Relaxed surfaces of TeSc2O6 (P42/mnm)

Miller indices refer to the conventional cell with roughly a = 4.8 Å, c = 9.5 Å. A slab's termination, or an adsorbate's site, needn't be the most stable one. Unless it was free, the lattice is the bulk crystal's, which may come from another functional.

A (110) slab (48 O, 16 Sc and 8 Te atoms), relaxed in r2SCAN:
72
Lattice="6.7015 0 0 0 9.4596 0 0 0 27.7815" pbc="T T F"
O 0 0 7.461
O 0 3.293 7.496
O 0 6.167 7.496
Sc 0 1.526 8.554
Sc 0 7.933 8.554
Te 0 4.73 8.68
O 2.026 4.73 8.734
O 4.675 4.73 8.734
O 2.134 1.422 8.788
O 4.568 1.422 8.788
O 2.134 8.038 8.788
O 4.568 8.038 8.788
Sc 3.351 3.19 9.018
Sc 3.351 6.27 9.018
Te 3.351 0 9.102
O 0 3.329 10.047
O 0 6.131 10.047
O 0 0 10.211
O 3.351 0 10.945
O 3.351 3.262 11.003
O 3.351 6.197 11.003
Te 0 0 12.094
Sc 0 3.168 12.053
Sc 0 6.292 12.053
O 1.271 1.461 12.193
O 5.43 1.461 12.193
O 1.433 4.73 12.203
O 5.269 4.73 12.203
O 1.271 7.999 12.193
O 5.43 7.999 12.193
Te 3.351 4.73 12.291
Sc 3.351 1.578 12.407
Sc 3.351 7.882 12.407
O 3.351 3.291 13.551
O 3.351 6.168 13.551
O 3.351 0 13.721
O 0 0 14.06
O 0 3.291 14.231
O 0 6.168 14.231
Sc 0 1.578 15.374
Sc 0 7.882 15.374
Te 0 4.73 15.49
O 2.079 1.461 15.589
O 4.622 1.461 15.589
O 1.918 4.73 15.578
O 4.783 4.73 15.578
O 2.079 7.999 15.589
O 4.622 7.999 15.589
Te 3.351 0 15.688
Sc 3.351 3.168 15.728
Sc 3.351 6.292 15.728
O 0 0 16.836
O 0 3.262 16.779
O 0 6.197 16.779
O 3.351 0 17.57
O 3.351 3.329 17.734
O 3.351 6.131 17.734
Te 0 0 18.68
Sc 0 3.19 18.764
Sc 0 6.27 18.764
O 1.217 1.422 18.993
O 5.485 1.422 18.993
O 1.324 4.73 19.048
O 5.377 4.73 19.048
O 1.217 8.038 18.993
O 5.485 8.038 18.993
Te 3.351 4.73 19.102
Sc 3.351 1.526 19.228
Sc 3.351 7.933 19.228
O 3.351 0 20.321
O 3.351 3.293 20.285
O 3.351 6.167 20.285

A (100) slab (36 O, 12 Sc and 6 Te atoms), relaxed in r2SCAN:
54
Lattice="4.7387 0 0 0 9.4596 0 0 0 28.7473" pbc="T T F"
O 0.608 4.73 7.407
O 0.765 1.4 7.488
O 0.765 8.06 7.488
Sc 0.107 3.191 8.383
Sc 0.107 6.269 8.383
Te 0.129 0 8.534
O 3.733 1.391 9.253
O 3.733 8.069 9.253
O 3.649 4.73 9.355
O 1.359 0 9.943
O 1.456 3.256 9.928
O 1.456 6.204 9.928
Sc 2.44 1.574 10.845
Te 2.383 4.73 10.778
Sc 2.44 7.886 10.845
O 3.304 3.288 11.68
O 3.304 6.172 11.68
O 3.435 0 11.818
O 1.044 4.73 12.179
O 0.945 1.457 12.321
O 0.945 8.003 12.321
Te 0.047 0 13.203
Sc 0.039 3.17 13.178
Sc 0.039 6.289 13.178
O 3.877 1.455 14.08
O 3.877 8.005 14.08
O 3.771 4.73 14.166
O 1.401 0 14.581
O 1.507 3.275 14.667
O 1.507 6.184 14.667
Te 2.416 4.73 15.544
Sc 2.408 1.559 15.569
Sc 2.408 7.9 15.569
O 3.314 3.273 16.426
O 3.314 6.186 16.426
O 3.413 0 16.568
O 1.066 4.73 16.929
O 0.934 1.442 17.067
O 0.934 8.018 17.067
Sc 0.071 3.156 17.902
Sc 0.071 6.304 17.902
Te 0.014 0 17.969
O 3.826 1.474 18.819
O 3.728 4.73 18.805
O 3.826 7.985 18.819
O 1.28 0 19.392
O 1.363 3.339 19.494
O 1.363 6.12 19.494
Te 2.498 4.73 20.213
Sc 2.477 1.539 20.364
Sc 2.477 7.92 20.364
O 2.978 0 21.34
O 3.135 3.33 21.259
O 3.135 6.13 21.259

A (211) slab (60 O, 20 Sc and 10 Te atoms), relaxed in r2SCAN:
90
Lattice="10.5801 0 0 4.2448 9.7086 0 0 0 26.1432" pbc="T T F"
O 6.431 8.005 7.447
O 9.114 1.956 7.915
O 9.239 7.148 8.099
O 7.112 5.447 8.175
Sc 4.708 8.458 8.419
Sc 7.812 3.712 8.458
O 0.921 0.694 8.724
O 12.095 5.666 8.796
Te 7.507 7.221 8.792
Te 10.49 2.308 9.103
O 9.698 4.061 9.105
O 13.478 8.59 9.235
O 7.991 9.098 9.423
O 1.661 2.898 9.46
O 4.39 4.258 9.492
Sc 10.375 6.055 9.477
Sc 2.83 1.141 9.786
O 5.764 7.475 9.799
O 6.978 3.128 10.123
O 4.746 1.68 10.237
Sc 2.455 4.818 10.187
Sc 9.823 9.467 10.341
O 8.29 6.476 10.409
O 11.031 7.816 10.361
O 9.917 1.852 10.796
O 7.576 0.351 10.978
Te 5.216 3.486 10.963
Te 12.775 8.356 10.959
O 3.05 6.624 11.083
O 11.19 5.003 11.307
O 2.239 0.642 11.61
O 5.907 5.177 11.623
Sc 4.989 7.055 11.682
O 14.463 8.909 11.739
Sc 8.021 2.217 11.831
O 3.538 3.628 11.854
O 9.1 9.187 12.177
O 8.856 4.048 12.345
Sc 7.788 5.868 12.325
O 6.102 2.59 12.434
Sc 10.86 1.005 12.516
O 6.804 7.795 12.466
O 12.142 8.013 12.785
O 11.468 2.899 13.021
Te 10.58 4.626 13.072
O 9.692 6.353 13.123
Te 7.412 9.48 13.072
O 9.018 1.238 13.358
Sc 10.301 8.247 13.627
O 3.776 1.457 13.677
O 4.478 6.662 13.709
Sc 2.792 3.384 13.819
O 12.305 5.204 13.798
O 1.48 0.065 13.966
O 7.042 5.624 14.289
Sc 13.139 7.035 14.312
O 6.697 0.343 14.404
Sc 5.591 2.197 14.461
O 4.674 4.075 14.52
O 8.341 8.61 14.533
O 9.97 4.249 14.837
O 7.53 2.627 15.06
Te 8.385 0.895 15.184
Te 5.364 5.765 15.18
O 13.584 8.901 15.165
O 11.243 7.4 15.347
O 2.29 2.776 15.734
O 10.129 1.436 15.782
Sc 5.002 9.494 15.803
O 5.834 7.572 15.906
Sc 8.125 4.434 15.956
O 3.603 6.123 16.02
O 4.816 1.776 16.344
Sc 7.75 8.11 16.357
O 2.589 0.154 16.72
Sc 10.785 3.196 16.666
O 6.19 4.994 16.652
O 8.919 6.353 16.683
O 7.682 0.661 16.908
O 11.462 5.191 17.038
Te 10.671 6.944 17.04
O 9.065 3.585 17.347
Te 3.073 2.03 17.351
O 9.66 8.557 17.419
Sc 5.872 0.794 17.724
Sc 2.768 5.54 17.685
O 1.341 2.103 18.044
O 3.468 3.805 17.968
O 12.046 7.296 18.228
O 4.149 1.246 18.696

A (201) slab (60 O, 20 Sc and 10 Te atoms), relaxed in r2SCAN:
90
Lattice="4.7387 0 0 0 19.5036 0 0 0 27.6797" pbc="T T F"
O 0.596 6.875 7.396
O 0.779 9.62 8.084
Sc 4.663 5.02 8.187
O 3.518 3.458 8.323
O 1.541 1.604 8.588
Te 0.123 8.041 8.784
O 0.592 12.856 8.799
O 3.741 6.48 9.238
Sc 2.418 19.319 9.264
O 1.382 4.535 9.375
Sc 0.096 11.163 9.426
O 3.647 17.829 9.48
Te 2.368 2.85 9.717
O 0.925 16.003 9.737
O 3.706 9.178 9.786
O 1.369 7.647 10.108
Sc 0.13 14.136 10.141
O 3.408 1.296 10.266
O 1.061 18.832 10.556
Sc 2.417 5.898 10.729
O 3.643 12.38 10.719
O 3.319 4.051 10.949
O 1.455 10.814 10.92
Te 0.022 17.167 10.881
O 1.086 2.53 11.15
Sc 2.417 8.984 11.424
O 3.736 15.617 11.378
O 1.438 13.648 11.625
Sc 0.04 0.752 11.724
O 3.42 7.218 11.968
O 0.917 5.673 12.094
Te 2.386 12.043 12.118
O 3.85 18.408 12.107
O 1.317 16.85 12.33
Sc 0.031 3.78 12.465
O 3.309 10.413 12.618
O 0.934 8.489 12.801
Sc 2.384 15.116 12.851
O 3.753 2.057 13.044
O 1.494 0.517 13.181
Te 0.029 6.874 13.312
O 3.291 13.241 13.312
O 1.04 11.688 13.472
Sc 2.392 18.111 13.572
O 3.849 5.241 13.765
O 1.479 3.342 13.914
Sc 0.022 9.976 14.108
O 3.41 16.398 14.207
Te 2.398 1.709 14.367
O 0.922 14.846 14.368
O 3.864 8.066 14.499
O 1.384 6.526 14.636
Sc 0.015 12.971 14.829
O 3.303 0.094 14.879
O 0.94 17.674 15.061
Sc 2.4 4.803 15.214
O 3.686 11.237 15.35
O 3.286 2.91 15.585
O 1.481 9.679 15.573
Te 0.017 16.043 15.562
O 1.051 1.365 15.712
Sc 2.409 7.831 15.956
O 3.807 14.439 16.055
O 1.367 12.47 16.301
Sc 0.048 19.103 16.255
O 3.456 6.053 16.53
O 0.95 4.533 16.731
Te 2.391 10.919 16.798
O 3.824 17.273 16.759
Sc 0.047 2.685 16.951
O 1.274 15.707 16.961
O 3.431 9.255 17.124
O 1.038 7.287 17.414
Sc 2.499 13.951 17.538
O 3.738 0.936 17.572
O 3.294 12.084 17.942
O 1.337 18.909 17.894
Te 4.738 5.733 17.963
O 1.278 10.257 18.2
O 3.751 4.048 18.305
Sc 2.466 16.924 18.253
O 1.372 2.103 18.442
Sc 0.049 8.768 18.416
Te 2.492 0.542 18.896
O 2.961 15.231 18.88
O 3.91 6.98 19.092
O 1.149 5.125 19.357
Sc 2.294 3.563 19.492
O 3.148 18.467 19.596
O 2.965 1.708 20.284
